Relaxed crystal structures

ReTe2 (P-1), relaxed in rev-vdW-DF2:
{"group": "P-1", "cell": {"a": 7.06, "b": 7.184, "c": 7.438, "alpha": 70.8, "beta": 76.67, "gamma": 60.99}, "sites": [["Re", "2i", 0.0114, 0.2982, 0.0038], ["Re", "2i", 0.4235, 0.3217, 0.0116], ["Te", "2i", 0.1129, 0.3556, 0.2989], ["Te", "2i", 0.1667, 0.8469, 0.1875], ["Te", "2i", 0.3396, 0.685, 0.7397], ["Te", "2i", 0.3789, 0.1248, 0.7833]]}

SiTe (R3m), relaxed in rev-vdW-DF2:
{"group": "R3m", "cell": {"a": 4.097, "c": 10.383}, "sites": [["Si", "3a", 0, 0, 0.4657], ["Te", "3a", 0, 0, -0.0077]]}

GeTe (Fm-3m), relaxed in rev-vdW-DF2:
{"group": "Fm-3m", "cell": {"a": 6}, "sites": [["Ge", "4a", 0, 0, 0], ["Te", "4b", 0.5, 0.5, 0.5]]}

Te2Se (P-3m1), relaxed in rev-vdW-DF2:
{"group": "P-3m1", "cell": {"a": 4.22, "c": 5.594}, "sites": [["Se", "1a", 0, 0, 0], ["Te", "2d", "1/3", "2/3", 0.3326]]}

AgPdTe4 (P-3m1), relaxed in optB86b-vdW:
{"group": "P-3m1", "cell": {"a": 4.126, "c": 10.324}, "sites": [["Pd", "1a", 0, 0, 0], ["Ag", "1b", 0, 0, 0.5], ["Te", "2d", "1/3", "2/3", 0.1326], ["Te", "2d", "1/3", "2/3", 0.6502]]}

AgPdTe4 (P-3m1), relaxed in rev-vdW-DF2:
{"group": "P-3m1", "cell": {"a": 4.13, "c": 10.335}, "sites": [["Pd", "1a", 0, 0, 0], ["Ag", "1b", 0, 0, 0.5], ["Te", "2d", "1/3", "2/3", 0.1326], ["Te", "2d", "1/3", "2/3", 0.6502]]}
